Relaxed point defects in GeO2 (Pnma)

Each is one defect in a periodic cell, named by the atoms that it adds and removes. Nearby atoms may have rearranged, and its site needn't be the most stable one. Unless it was free, the lattice is the bulk crystal's, which may come from another functional.

One O vacancy (Ge24O47, charge +2), loosely relaxed in r2SCAN:
71
Lattice="4.8497 3.7013 8.0971 4.8497 3.7013 -8.0971 -9.6995 3.7013 0" pbc="T T T"
O 2.21 4.613 -6.792
O 4.58 4.427 -5.432
O -0.137 4.637 -5.345
Ge 2.824 4.596 -5.125
Ge -1.97 8.324 -5.134
Ge -1.863 4.626 -5.027
O -2.314 6.466 -4.752
O 2.609 6.477 -4.777
O 2.45 2.76 -4.735
O -2.595 8.351 -3.401
O -2.424 4.642 -3.252
O 2.299 4.637 -3.343
Ge 1.964 2.773 -2.952
Ge -2.934 6.496 -3.018
Ge 2.075 6.497 -2.986
O 0.214 2.787 -2.655
O -4.661 6.461 -2.727
O 5.003 6.492 -2.746
O 0.304 6.658 -2.719
O 7.437 6.407 -1.392
O -2.188 6.609 -1.384
O -2.212 2.75 -1.282
O 2.642 2.797 -1.307
O 2.66 6.46 -1.311
Ge -0.488 6.317 -1.207
Ge -0.562 10.345 -1.171
Ge -5.284 2.772 -1.061
Ge -5.307 6.482 -1.059
Ge 4.404 6.475 -1.052
Ge -0.483 2.779 -1.037
O -4.925 4.629 -0.72
O 4.81 4.63 -0.728
O 4.805 8.32 -0.724
O -0.109 0.916 -0.644
O -0.091 4.637 -0.648
O 0.087 6.827 0.405
O 0.052 9.842 0.434
O -4.778 2.771 0.723
O 0.101 2.778 0.737
O -4.789 6.482 0.72
O 4.908 6.476 0.736
Ge 0.467 0.969 1.102
Ge -4.409 4.627 1.058
Ge 0.511 4.579 1.086
Ge 5.31 4.625 1.063
Ge 5.308 8.326 1.059
O -7.514 4.533 1.307
O -2.66 4.622 1.309
O 2.222 4.745 1.325
O -2.646 8.335 1.337
Ge 0.508 8.328 1.281
O 2.239 8.311 1.444
O -0.243 4.84 2.638
O -5.085 4.644 2.713
O 4.642 4.606 2.726
O -0.27 8.315 2.846
Ge 2.91 4.644 2.995
Ge -1.988 4.654 2.953
Ge -2.047 8.318 3.013
O 2.415 2.796 3.245
O -2.421 6.477 3.336
O 2.564 6.485 3.395
O -2.396 4.624 4.76
O 2.378 4.602 4.781
O -2.59 8.307 4.798
Ge 1.878 2.776 5.036
Ge -2.845 6.441 5.144
Ge 1.982 6.478 5.145
O -4.6 6.239 5.439
O 0.243 6.482 5.381
O -2.18 6.462 6.787

One Ge vacancy (Ge23O48, charge -4), loosely relaxed in r2SCAN:
71
Lattice="4.8497 3.7013 8.0971 4.8497 3.7013 -8.0971 -9.6995 3.7013 0" pbc="T T T"
Ge 0.506 4.635 -6.965
O 2.236 4.584 -6.693
O -0.323 4.614 -5.385
Ge -2.076 4.637 -5.17
Ge 3.241 4.625 -5.171
Ge -2.088 8.334 -5.187
O 4.927 4.593 -5.111
O 2.564 2.751 -4.766
O -2.464 6.477 -4.821
O 2.583 6.471 -4.822
O -2.508 4.644 -3.362
O 2.476 4.629 -3.381
O -2.526 8.331 -3.356
Ge 2.044 6.435 -3.056
Ge 1.997 2.837 -3.003
Ge -2.879 6.501 -3.016
O 0.297 6.411 -2.839
O 0.265 2.898 -2.72
O -4.607 6.439 -2.687
O 5.11 6.53 -2.717
O -2.121 6.491 -1.413
O 2.713 6.493 -1.379
O -2.115 2.808 -1.339
O 2.684 2.83 -1.347
O 7.52 6.453 -1.35
Ge -0.357 6.483 -1.162
Ge 4.448 6.498 -1.067
O 0.046 0.924 -0.979
Ge -0.355 2.643 -1.005
Ge -5.244 2.794 -1.035
Ge -5.289 6.438 -1.043
Ge -0.425 10.325 -0.995
O 0.078 4.699 -0.818
O 0.101 8.261 -0.846
O -4.888 4.622 -0.688
O 4.842 4.646 -0.737
O 4.882 8.319 -0.69
O -4.878 6.529 0.747
O -0.142 6.492 0.708
O 4.9 6.477 0.746
O -4.804 2.735 0.763
O -0.143 2.898 0.756
O -0.208 10.033 0.759
Ge 0.303 4.627 1.023
Ge 0.314 8.326 1.014
Ge 5.261 4.624 1.082
O -6.764 4.616 1.154
Ge -4.824 4.625 1.256
O 2.067 4.711 1.331
O 2.083 8.264 1.302
O -2.99 4.672 1.389
O -2.709 8.311 1.383
O 4.523 4.641 2.711
O -0.367 4.758 2.695
O -0.242 8.218 2.753
Ge -2.115 4.635 2.919
Ge 2.772 4.627 2.95
O -5.112 4.638 3.043
Ge -1.976 8.322 3.029
O 2.387 2.79 3.288
O 2.466 6.481 3.337
O -2.443 6.504 3.354
O -2.51 4.611 4.737
O 2.372 4.624 4.762
O -2.512 8.334 4.819
Ge 2.003 2.759 5.105
Ge -2.912 6.454 5.142
Ge 2.048 6.492 5.141
O -4.638 6.396 5.402
O 0.302 6.473 5.417
O -2.125 6.401 6.744

One Ge vacancy (Ge23O48, charge -3, atomic moments summing to 0.8 μB), loosely relaxed in r2SCAN:
71
Lattice="4.8497 3.7013 8.0971 4.8497 3.7013 -8.0971 -9.6995 3.7013 0" pbc="T T T"
O 2.173 4.567 -6.784
O -0.283 4.625 -5.43
O 4.69 4.466 -5.21
Ge -2.029 4.642 -5.15
Ge 2.904 4.589 -5.17
O 2.418 2.751 -4.766
O 2.511 6.449 -4.828
O -2.334 6.501 -4.776
O -2.488 4.645 -3.352
O 2.375 4.625 -3.373
O -2.419 8.332 -3.312
Ge 1.933 2.792 -2.964
Ge -2.82 6.497 -2.986
Ge 1.99 6.471 -3.042
O 5.148 6.443 -2.783
O 0.254 6.48 -2.77
O 0.213 2.898 -2.671
O -4.567 6.496 -2.738
O 2.707 2.83 -1.36
O -2.14 6.498 -1.352
O 2.716 6.467 -1.404
O -2.16 2.774 -1.332
O 7.51 6.499 -1.308
Ge -5.249 2.805 -1.11
Ge -5.258 6.442 -1.094
Ge -0.38 6.508 -1.078
Ge 4.457 6.471 -1.135
Ge -0.409 2.637 -0.953
O 0.056 0.93 -0.934
Ge -0.433 10.338 -0.929
O -4.862 4.627 -0.761
O 4.843 4.638 -0.771
O 0.022 4.71 -0.772
O 0.031 8.327 -0.758
O 4.843 8.304 -0.783
O -4.771 2.727 0.675
O -4.812 6.52 0.696
O 4.873 6.474 0.69
O -0.17 2.883 0.803
O -0.077 6.518 0.761
O -0.216 10.107 0.861
Ge 5.274 4.626 1.039
Ge 5.283 8.319 1.03
Ge 0.284 4.613 1.059
Ge 0.298 8.373 1.089
Ge -4.71 4.622 1.165
O -6.609 4.615 1.257
O -2.882 4.652 1.289
O 2.051 4.667 1.356
O -2.696 8.333 1.352
O 2.068 8.326 1.351
O 4.556 4.644 2.677
O -0.394 4.749 2.725
O -0.294 8.253 2.806
Ge -2.148 4.645 2.898
Ge 2.81 4.624 2.944
Ge -6.631 4.628 3.026
O -4.835 4.61 3.016
Ge -2.036 8.312 3.022
O 2.528 2.759 3.321
O -2.514 6.5 3.338
O 2.522 6.487 3.336
O -2.495 4.608 4.729
O 2.359 4.622 4.739
O -2.546 8.326 4.815
Ge 2.062 2.765 5.124
Ge -2.951 6.444 5.14
Ge 2.048 6.489 5.127
O 0.294 6.477 5.349
O -4.669 6.389 5.443
O -2.138 6.418 6.726

One interstitial O atom (Ge24O49, charge -2), loosely relaxed in r2SCAN:
73
Lattice="4.8497 3.7013 8.0971 4.8497 3.7013 -8.0971 -9.6995 3.7013 0" pbc="T T T"
Ge 0.38 4.697 -7.031
O 2.126 4.733 -6.675
O 4.59 4.586 -5.375
O -0.287 4.734 -5.346
Ge -2.025 4.65 -5.144
Ge 2.845 4.652 -5.056
O -2.445 6.491 -4.805
O 2.57 2.817 -4.709
O 2.831 6.45 -4.524
O -2.603 4.639 -3.377
O -2.554 8.35 -3.405
O 2.167 4.617 -3.31
Ge 1.85 2.775 -3.034
Ge -2.997 6.506 -3.037
Ge 2.05 6.475 -2.878
O 0.104 2.753 -2.749
O 5.057 6.412 -2.651
O -4.735 6.536 -2.724
O 0.291 6.501 -2.694
O -2.206 6.517 -1.457
O 2.512 2.734 -1.406
O -2.257 2.769 -1.374
O 7.479 6.484 -1.4
O 2.73 6.439 -1.253
Ge -5.26 2.822 -1.073
Ge -0.52 2.777 -1.075
Ge -5.461 6.454 -1.057
Ge -0.497 6.494 -1.111
Ge -0.492 10.179 -1.098
Ge 4.486 6.45 -0.943
O -4.774 4.675 -0.76
O 4.89 8.385 -0.792
O -0.152 0.932 -0.719
O -0.161 4.626 -0.729
O -0.103 8.34 -0.746
O 4.881 4.558 -0.618
O -4.951 2.816 0.721
O 0.024 2.782 0.708
O -0.026 6.493 0.683
O -0.024 10.175 0.697
O -5.67 6.403 0.754
O 4.805 6.608 0.803
O -3.304 6.313 0.979
Ge 0.364 0.917 1.067
Ge 0.372 4.646 1.058
Ge -4.327 4.821 1.084
Ge -4.307 7.788 1.116
Ge 0.373 8.335 1.054
O -7.601 4.541 1.288
O 2.109 4.723 1.288
O 2.116 8.327 1.312
O -2.745 8.693 1.394
O -2.747 4.014 1.535
O 4.609 4.538 2.691
O -5.116 4.654 2.725
O -0.243 4.685 2.72
O -0.264 8.326 2.718
Ge -6.858 4.64 2.902
Ge 2.865 4.616 2.895
Ge -1.991 4.582 3.016
Ge -2.021 8.355 2.955
O 2.38 2.784 3.242
O -2.293 6.462 3.349
O 2.529 6.482 3.302
O 2.304 4.619 4.694
O -2.633 8.333 4.703
O -2.559 4.64 4.8
Ge 1.919 2.777 5.053
Ge -2.871 6.485 5.107
Ge 1.938 6.473 5.058
O 0.198 6.512 5.326
O -4.622 6.493 5.376
O -2.164 6.555 6.734

One interstitial O atom (Ge24O49, charge -1, atomic moments summing to 0.9 μB), loosely relaxed in r2SCAN:
73
Lattice="4.8497 3.7013 8.0971 4.8497 3.7013 -8.0971 -9.6995 3.7013 0" pbc="T T T"
O 2.141 4.582 -6.752
O -0.27 4.63 -5.367
O 4.574 4.624 -5.377
Ge -2.013 4.641 -5.088
Ge 2.829 4.599 -5.111
O 2.506 2.758 -4.75
O 2.526 6.444 -4.729
O -2.332 6.496 -4.743
O -2.561 8.361 -3.376
O -2.562 4.647 -3.317
O 2.303 4.601 -3.336
Ge 1.949 2.742 -3.006
Ge 2.007 6.441 -2.961
Ge -2.934 6.507 -2.975
O 0.2 2.759 -2.736
O -4.66 6.412 -2.655
O 0.263 6.485 -2.733
O 5.05 6.545 -2.748
O 2.612 2.761 -1.392
O -2.145 6.514 -1.391
O 7.487 6.474 -1.361
O -2.176 2.802 -1.315
O 2.671 6.413 -1.317
Ge -0.426 2.788 -1.07
Ge 4.424 6.423 -1.068
Ge -0.429 6.488 -1.095
Ge -0.474 10.169 -1.08
Ge -5.362 2.757 -1.029
Ge -5.347 6.512 -0.97
O 4.976 4.648 -0.822
O -0.092 0.922 -0.715
O -0.044 4.637 -0.718
O -0.034 8.334 -0.731
O 4.736 8.292 -0.707
O -5.143 4.612 -0.624
O -3.964 6.369 0.487
O -4.769 2.733 0.723
O 0.088 2.785 0.719
O 4.81 6.429 0.743
O -0.034 6.489 0.721
O -0.02 10.17 0.726
O 3.764 3.239 0.805
Ge -4.319 4.595 1.026
Ge 0.396 0.912 1.074
Ge 5.224 4.512 1.066
Ge 0.403 4.651 1.092
Ge 0.389 8.327 1.083
Ge 5.243 8.263 1.075
O -2.586 4.361 1.344
O -7.57 4.551 1.332
O -2.716 8.471 1.34
O 2.118 4.833 1.392
O 2.129 8.341 1.367
O -5.091 4.708 2.638
O -0.286 8.298 2.733
O -0.236 4.63 2.756
O 4.66 4.671 2.798
Ge -6.835 4.658 2.944
Ge -1.979 4.58 2.997
Ge 2.905 4.653 2.988
Ge -2.041 8.304 2.953
O 2.465 2.808 3.294
O -2.423 6.426 3.279
O 2.516 6.501 3.381
O -2.545 8.275 4.734
O -2.494 4.606 4.777
O 2.346 4.638 4.773
Ge 1.942 2.8 5.086
Ge -2.907 6.444 5.09
Ge 1.966 6.49 5.146
O -4.651 6.46 5.363
O 0.225 6.489 5.442
O -2.25 6.424 6.752

One interstitial Ge atom (Ge25O48, charge +4), loosely relaxed in r2SCAN:
73
Lattice="4.8497 3.7013 8.0971 4.8497 3.7013 -8.0971 -9.6995 3.7013 0" pbc="T T T"
Ge 0.482 4.652 -7.016
O 2.216 4.665 -6.725
O -0.231 4.665 -5.379
O 4.613 4.716 -5.374
Ge -1.966 4.616 -5.174
Ge 2.855 4.638 -5.052
O 2.473 2.779 -4.753
O -2.365 6.562 -4.826
O 2.428 6.465 -4.671
O -2.496 8.539 -3.456
O -2.558 4.647 -3.433
O 2.436 4.587 -3.228
Ge -2.923 6.484 -3.097
Ge 2.02 2.781 -2.943
Ge 1.929 6.457 -2.885
Ge 6.695 6.458 -2.777
O -4.669 6.572 -2.845
O 4.957 6.438 -2.669
O 0.294 2.79 -2.644
O 0.179 6.34 -2.641
O -2.256 2.673 -1.436
O -2.335 6.579 -1.421
O 2.591 6.411 -1.222
O 7.413 6.438 -1.174
Ge -5.244 2.757 -1.096
Ge -0.523 2.758 -1.096
O 2.777 2.785 -1.138
Ge -5.074 6.493 -1.124
Ge -0.592 6.495 -1.057
Ge 4.327 6.504 -1.004
Ge -0.529 10.142 -1.036
O -4.642 4.692 -0.76
O 4.955 4.593 -0.662
O -0.16 8.309 -0.699
O 4.804 8.324 -0.699
O -0.314 0.964 -0.589
O -0.434 4.565 -0.573
O 0.587 2.784 0.621
O -4.761 2.801 0.685
O 0.022 6.479 0.706
O 0.103 10.143 0.711
Ge 2.488 2.783 0.764
O -5.252 6.439 0.788
O 4.872 6.499 0.764
Ge 0.359 0.804 1.093
Ge -4.328 4.558 1.072
Ge 0.301 4.716 1.102
Ge 5.381 4.756 1.123
Ge 0.426 8.302 1.079
O -7.485 4.606 1.173
O 2.178 4.656 1.205
O 2.177 8.282 1.311
O -2.621 4.726 1.414
O -2.616 8.219 1.395
O 2.591 2.768 2.644
O -0.268 4.523 2.748
O -5.003 4.569 2.726
O 4.672 4.65 2.747
O -0.203 8.326 2.742
Ge -6.734 4.633 2.942
Ge 2.936 4.615 2.97
Ge -2.022 4.628 3.107
Ge -1.937 8.321 3.064
O 2.504 6.395 3.33
O -2.323 6.492 3.471
O 2.314 4.38 4.653
O -2.561 4.617 4.88
O -2.398 8.387 4.882
Ge 1.908 6.513 5.05
Ge -2.868 6.501 5.229
O 0.183 6.436 5.316
O -4.619 6.586 5.471
O -2.14 6.552 6.85

One interstitial Ge atom (Ge25O48, charge +2), loosely relaxed in r2SCAN:
73
Lattice="4.8497 3.7013 8.0971 4.8497 3.7013 -8.0971 -9.6995 3.7013 0" pbc="T T T"
O 2.247 4.663 -6.739
O -0.181 4.574 -5.418
O 4.548 4.729 -5.312
Ge -1.919 4.586 -5.152
Ge -1.914 8.285 -5.134
Ge 2.795 4.647 -5.038
O -2.214 6.459 -4.811
O 2.492 2.782 -4.735
O 2.38 6.466 -4.662
O -2.432 4.617 -3.362
O -2.431 8.328 -3.385
O 2.349 4.603 -3.238
Ge -2.78 6.454 -3.061
Ge 2.019 2.761 -2.958
O -4.537 6.486 -2.851
Ge 1.939 6.456 -2.867
O 5.062 6.456 -2.754
O 0.295 2.751 -2.609
O 0.194 6.39 -2.627
O 7.437 6.391 -1.351
O -2.261 6.515 -1.356
O 2.852 2.739 -1.332
O -2.211 2.792 -1.311
O 2.676 6.449 -1.252
Ge -5.006 6.469 -1.158
Ge -5.267 2.755 -1.087
Ge 4.436 6.475 -1.082
Ge -0.473 2.772 -1.025
Ge -0.535 6.505 -1.012
Ge -0.534 10.13 -1.047
O -4.848 4.613 -0.759
O 4.791 4.613 -0.727
O -0.048 8.313 -0.695
O 4.803 8.319 -0.735
O -0.283 0.922 -0.59
O -0.254 4.622 -0.575
O -4.329 6.463 0.573
O -4.723 2.772 0.697
O 0.482 2.767 0.665
Ge 2.508 2.789 0.678
O 5.026 6.465 0.682
O -0.101 6.522 0.803
O -0.054 10.121 0.766
Ge -4.246 4.594 0.996
Ge 5.442 4.637 1.017
Ge 5.361 8.32 1.034
Ge 0.423 8.324 1.129
Ge 0.273 0.789 1.15
Ge 0.261 4.752 1.184
O 2.172 8.294 1.334
O -7.636 4.497 1.358
O -2.531 4.51 1.387
O 2.048 4.76 1.385
O -2.535 8.381 1.368
O 4.613 4.524 2.597
O -5.062 4.75 2.582
O -0.282 4.518 2.835
O -0.181 8.326 2.811
Ge 2.911 4.658 3.008
Ge -1.929 8.313 3.042
Ge -2.038 4.595 3.106
O 2.449 2.778 3.241
O 2.553 6.457 3.348
O -2.369 6.459 3.392
O 2.406 4.598 4.778
O -2.469 8.332 4.813
O -2.57 4.623 4.871
Ge 1.952 2.759 5.071
Ge 1.994 6.481 5.123
Ge -2.888 6.49 5.185
O 0.252 6.459 5.353
O -4.632 6.561 5.446
O -2.166 6.515 6.812

One interstitial Ge atom (Ge25O48, charge +3, atomic moments summing to 0.9 μB), loosely relaxed in r2SCAN:
73
Lattice="4.8497 3.7013 8.0971 4.8497 3.7013 -8.0971 -9.6995 3.7013 0" pbc="T T T"
O 2.256 4.675 -6.718
O -0.209 4.598 -5.43
O 4.582 4.703 -5.324
Ge -1.949 4.596 -5.21
Ge -1.879 8.281 -5.11
Ge 2.823 4.636 -5.022
O -2.337 6.481 -4.881
O 2.465 2.772 -4.742
O 2.413 6.457 -4.631
O -2.462 4.626 -3.426
O -2.435 8.315 -3.377
O 2.405 4.574 -3.21
Ge -2.858 6.448 -3.105
Ge 2.033 2.757 -2.939
O -4.612 6.484 -2.856
Ge 1.958 6.451 -2.836
O 5.073 6.453 -2.784
O 0.309 2.749 -2.608
O 0.209 6.362 -2.601
O -2.259 2.799 -1.374
O 7.438 6.419 -1.364
O -2.335 6.476 -1.379
O 2.853 2.752 -1.211
O 2.729 6.411 -1.238
Ge -5.215 2.758 -1.094
Ge -0.53 2.769 -1.067
Ge -4.977 6.469 -1.131
Ge 4.489 6.478 -1.099
Ge -0.536 10.138 -1.06
Ge -0.597 6.491 -1.027
O -4.713 4.629 -0.762
O 4.937 4.602 -0.736
O -0.144 8.305 -0.697
O 4.866 8.322 -0.746
O -0.331 0.946 -0.586
O -0.334 4.596 -0.575
O 0.491 2.772 0.64
O -4.718 2.776 0.695
Ge 2.416 2.794 0.65
O -4.721 6.459 0.733
O 5.024 6.469 0.683
O 0.045 10.138 0.72
O -0.051 6.498 0.766
Ge -4.263 4.569 1.042
Ge 5.373 8.322 1.04
Ge 0.282 0.798 1.129
Ge 5.431 4.668 1.057
Ge 0.422 8.313 1.093
Ge 0.242 4.737 1.161
O -7.575 4.647 1.312
O 2.086 4.629 1.341
O 2.172 8.28 1.27
O -2.547 4.605 1.422
O -2.551 8.273 1.383
O -5.017 4.625 2.668
O 4.652 4.631 2.666
O -0.27 4.511 2.818
O -0.18 8.343 2.771
Ge 2.944 4.665 3.019
Ge -2.026 4.603 3.141
Ge -1.919 8.313 3.06
O 2.534 2.771 3.241
O 2.481 6.449 3.277
O -2.331 6.473 3.453
O 2.387 4.607 4.757
O -2.552 4.619 4.907
O -2.39 8.36 4.866
Ge 1.963 2.762 5.06
Ge 1.947 6.491 5.06
Ge -2.84 6.497 5.234
O 0.211 6.469 5.314
O -4.588 6.586 5.466
O -2.119 6.538 6.857

O in place of one Ge atom (Ge23O49, charge +2, atomic moments summing to 1.7 μB), loosely relaxed in r2SCAN:
72
Lattice="4.8497 3.7013 8.0971 4.8497 3.7013 -8.0971 -9.6995 3.7013 0" pbc="T T T"
O 2.245 4.631 -6.761
O 5.244 4.641 -6.484
O -0.207 4.687 -5.402
Ge -1.95 4.632 -5.155
O 4.794 4.643 -5.175
Ge 2.829 4.629 -5.101
Ge -1.971 8.326 -4.958
O -2.406 6.522 -4.777
O 2.664 2.794 -4.735
O 2.648 6.463 -4.732
O -2.488 4.638 -3.385
O 2.286 4.629 -3.335
O -2.423 8.324 -3.198
Ge 2.027 2.761 -2.97
Ge -2.889 6.447 -2.967
Ge 2.029 6.488 -2.961
O 0.259 2.734 -2.778
O 5.047 6.446 -2.729
O -4.625 6.506 -2.727
O 0.254 6.484 -2.698
O -2.21 2.784 -1.414
O 2.67 2.801 -1.317
O -2.209 6.396 -1.312
O 2.673 6.485 -1.31
O 7.469 6.554 -1.331
Ge -0.48 2.739 -1.154
Ge -5.284 6.498 -1.065
Ge -0.479 6.471 -1.081
Ge -0.494 10.225 -1.104
O 0.054 0.931 -0.972
Ge 4.42 6.475 -1.048
O 0.023 4.593 -0.778
O -0.037 8.35 -0.756
O -4.934 4.631 -0.748
O 4.806 4.638 -0.702
O 4.833 8.317 -0.745
O -4.724 2.775 0.671
O -0.196 2.916 0.655
O -4.737 6.472 0.705
O 0.064 6.467 0.676
O 4.939 6.489 0.741
O -0.178 10.043 0.691
Ge -4.371 4.623 1.012
Ge 5.338 8.336 1.043
Ge 5.327 4.626 1.077
Ge 0.466 4.655 1.072
Ge 0.472 8.286 1.075
O 2.2 4.563 1.305
O 2.209 8.381 1.297
O -2.646 4.615 1.352
O -2.63 8.344 1.353
O -7.987 4.638 1.516
O -5.173 4.608 2.609
O 4.623 4.589 2.717
O -0.196 4.667 2.725
O -0.175 8.264 2.73
Ge -1.946 4.643 2.983
Ge 2.884 4.624 2.95
Ge -1.924 8.314 2.985
O 2.444 2.728 3.326
O -2.317 6.478 3.341
O 2.51 6.483 3.272
O -2.57 4.62 4.733
O 2.33 4.622 4.708
O -2.491 8.335 4.752
Ge 1.947 6.482 5.04
Ge 1.934 2.807 5.124
Ge -2.854 6.489 5.117
O 0.213 6.484 5.325
O -4.618 6.52 5.359
O -2.171 6.447 6.755
Ge -0.42 6.465 6.993

O in place of one Ge atom (Ge23O49, charge -2), loosely relaxed in r2SCAN:
72
Lattice="4.8497 3.7013 8.0971 4.8497 3.7013 -8.0971 -9.6995 3.7013 0" pbc="T T T"
O 2.173 4.561 -6.825
O 5.079 4.061 -6.536
O -0.219 4.645 -5.436
O 4.566 4.189 -5.227
Ge 2.772 4.58 -5.16
Ge -1.948 4.665 -5.085
O 2.287 2.752 -4.76
O 2.466 6.433 -4.832
O -2.252 6.515 -4.722
O 2.33 4.628 -3.353
O -2.426 4.657 -3.29
O -2.371 8.356 -3.303
Ge -2.788 6.522 -2.952
Ge 1.986 6.494 -3.028
Ge 1.896 2.777 -2.943
O 5.119 6.429 -2.809
O -4.536 6.511 -2.74
O 0.256 6.602 -2.679
O 0.181 2.899 -2.632
O 2.708 2.816 -1.365
O 2.696 6.483 -1.39
O -2.17 2.699 -1.302
O 7.477 6.533 -1.329
O -2.147 6.566 -1.297
Ge 4.441 6.475 -1.153
Ge -5.252 2.806 -1.14
Ge -5.252 6.449 -1.109
O 0.112 0.856 -0.998
Ge -0.402 6.509 -1.017
Ge -0.466 10.303 -1.039
Ge -0.424 2.562 -0.942
O -4.873 4.629 -0.779
O 4.821 4.648 -0.787
O 4.84 8.303 -0.824
O -0.054 4.717 -0.729
O -0.072 8.475 -0.593
O -4.777 2.725 0.643
O -4.783 6.521 0.672
O 4.849 6.486 0.676
O -0.082 2.821 0.784
O 0.024 6.55 0.774
O -0.269 10.2 0.925
Ge 5.265 4.634 1.013
Ge 5.28 8.324 0.986
Ge -4.697 4.619 1.138
Ge 0.31 4.568 1.06
O -2.866 4.631 1.237
Ge 0.347 8.333 1.198
O -6.589 4.615 1.281
O -2.697 8.367 1.322
O 2.066 4.683 1.362
O 2.093 8.42 1.426
O 4.576 4.641 2.664
O -0.422 4.729 2.682
O -0.353 8.321 2.838
Ge -2.181 4.64 2.863
Ge 2.833 4.634 2.945
Ge -6.544 4.642 3.047
O -4.749 4.606 3.001
Ge -2.114 8.323 3.012
O 2.544 2.76 3.307
O -2.525 6.5 3.307
O 2.564 6.515 3.351
O -2.45 4.607 4.709
O 2.347 4.629 4.724
O -2.589 8.316 4.808
Ge 2.026 2.776 5.091
Ge -2.943 6.427 5.113
Ge 2.067 6.494 5.141
O 0.31 6.5 5.328
O -4.669 6.291 5.383
O -2.145 6.413 6.707

O in place of one Ge atom (Ge23O49, charge -4), loosely relaxed in r2SCAN:
72
Lattice="4.8497 3.7013 8.0971 4.8497 3.7013 -8.0971 -9.6995 3.7013 0" pbc="T T T"
O 2.2 4.554 -6.755
O 5.683 4.551 -5.921
O -0.297 4.548 -5.417
Ge -2.052 4.608 -5.153
Ge 2.983 4.616 -5.158
O 2.526 2.762 -4.76
O 4.726 4.724 -4.821
O -2.371 6.411 -4.825
O 2.486 6.457 -4.828
O 2.384 4.623 -3.375
O -2.579 8.324 -3.439
O -2.446 4.612 -3.326
Ge 1.978 2.801 -2.969
Ge -2.817 6.507 -3.045
Ge 1.985 6.459 -3.043
O 0.245 6.415 -2.855
O 5.141 6.56 -2.761
O 0.249 2.846 -2.664
O -4.559 6.417 -2.737
O 2.739 2.812 -1.363
O 7.525 6.402 -1.379
O -2.115 6.537 -1.415
O 2.724 6.466 -1.409
O -2.147 2.784 -1.316
Ge -5.22 2.82 -1.062
Ge -5.224 6.41 -1.089
Ge -0.358 6.483 -1.15
Ge 4.466 6.48 -1.129
Ge -0.403 2.617 -0.961
Ge -0.443 10.316 -0.973
O 0.025 0.91 -0.841
O 4.868 4.636 -0.79
O 0.145 4.733 -0.81
O 0.224 8.21 -0.839
O -4.769 4.616 -0.737
O 4.847 8.315 -0.739
O -4.772 2.718 0.733
O -4.845 6.531 0.707
O 4.896 6.465 0.687
O -0.281 2.962 0.786
O -0.257 6.49 0.753
O -0.328 9.946 0.77
O -6.668 4.586 0.992
Ge 5.258 4.62 1.04
Ge 0.276 4.658 1.045
Ge 0.314 8.286 1.034
Ge 5.3 8.315 1.065
Ge -4.821 4.628 1.249
O 2.039 4.729 1.329
O 2.078 8.237 1.32
O -2.993 4.674 1.401
O -2.716 8.321 1.378
Ge -7.08 4.622 2.738
O -0.373 4.737 2.739
O 4.526 4.673 2.669
O -0.25 8.231 2.783
Ge -2.122 4.64 2.924
Ge 2.778 4.631 2.942
O -5.218 4.661 3.006
Ge -1.989 8.313 3.013
O 2.415 2.83 3.255
O 2.443 6.471 3.331
O -2.452 6.502 3.359
O -2.536 4.608 4.736
O 2.431 4.626 4.776
O -2.53 8.337 4.801
Ge 2.039 2.732 5.059
Ge -2.912 6.456 5.149
Ge 2.051 6.475 5.143
O -4.635 6.427 5.434
O 0.301 6.45 5.382
O -2.106 6.432 6.731

O in place of one Ge atom (Ge23O49, charge +1, atomic moments summing to 0.8 μB), loosely relaxed in r2SCAN:
72
Lattice="4.8497 3.7013 8.0971 4.8497 3.7013 -8.0971 -9.6995 3.7013 0" pbc="T T T"
O 2.225 4.623 -6.759
O -0.238 4.68 -5.412
Ge -1.985 4.628 -5.172
O 4.806 4.647 -5.189
Ge 2.843 4.625 -5.111
Ge -1.986 8.328 -4.962
O -2.409 6.522 -4.774
O 2.649 2.792 -4.739
O 2.646 6.463 -4.748
O -2.484 4.635 -3.39
O 2.316 4.625 -3.341
O -2.422 8.326 -3.2
Ge 2.003 2.765 -2.969
Ge -2.858 6.445 -2.955
Ge 2.007 6.485 -2.984
O 0.248 6.478 -2.767
O 0.247 2.742 -2.738
O 5.077 6.447 -2.73
O -4.6 6.505 -2.73
O -2.191 2.79 -1.392
O 2.68 2.795 -1.327
O -2.166 6.398 -1.318
O 2.676 6.481 -1.338
O 7.49 6.549 -1.307
Ge -0.456 2.78 -1.078
Ge -5.277 6.496 -1.079
Ge -0.415 6.469 -1.108
Ge 4.418 6.474 -1.064
O 0.042 0.935 -0.958
Ge -0.468 10.191 -1.03
O -4.921 4.63 -0.756
O 0.033 4.627 -0.796
O -0.027 8.317 -0.78
O 4.804 4.636 -0.709
O 4.829 8.317 -0.749
O -4.73 2.775 0.665
O -0.169 2.859 0.716
O -4.747 6.471 0.698
O 0.068 6.468 0.679
O 4.922 6.486 0.73
O -0.138 10.094 0.744
Ge -4.375 4.624 1.01
Ge 0.425 4.621 1.039
Ge 0.423 8.321 1.043
Ge 5.32 8.331 1.043
Ge 5.309 4.627 1.077
O 2.171 4.56 1.303
O 2.175 8.377 1.292
O -2.655 4.618 1.357
O -2.654 8.347 1.36
O -7.967 4.645 1.52
O 0.408 0.943 1.591
O -5.189 4.611 2.598
O 4.594 4.59 2.709
O -0.198 4.687 2.721
O -0.193 8.251 2.725
Ge 2.851 4.627 2.939
Ge -1.938 4.65 2.984
Ge -1.932 8.31 2.987
O 2.447 2.732 3.339
O -2.346 6.48 3.341
O 2.506 6.481 3.28
O -2.551 4.622 4.735
O 2.34 4.623 4.714
O -2.507 8.338 4.752
Ge 1.972 2.809 5.149
Ge -2.882 6.487 5.12
Ge 1.982 6.482 5.062
O 0.24 6.482 5.326
O -4.631 6.514 5.398
O -2.161 6.456 6.746
Ge -0.413 6.464 6.982
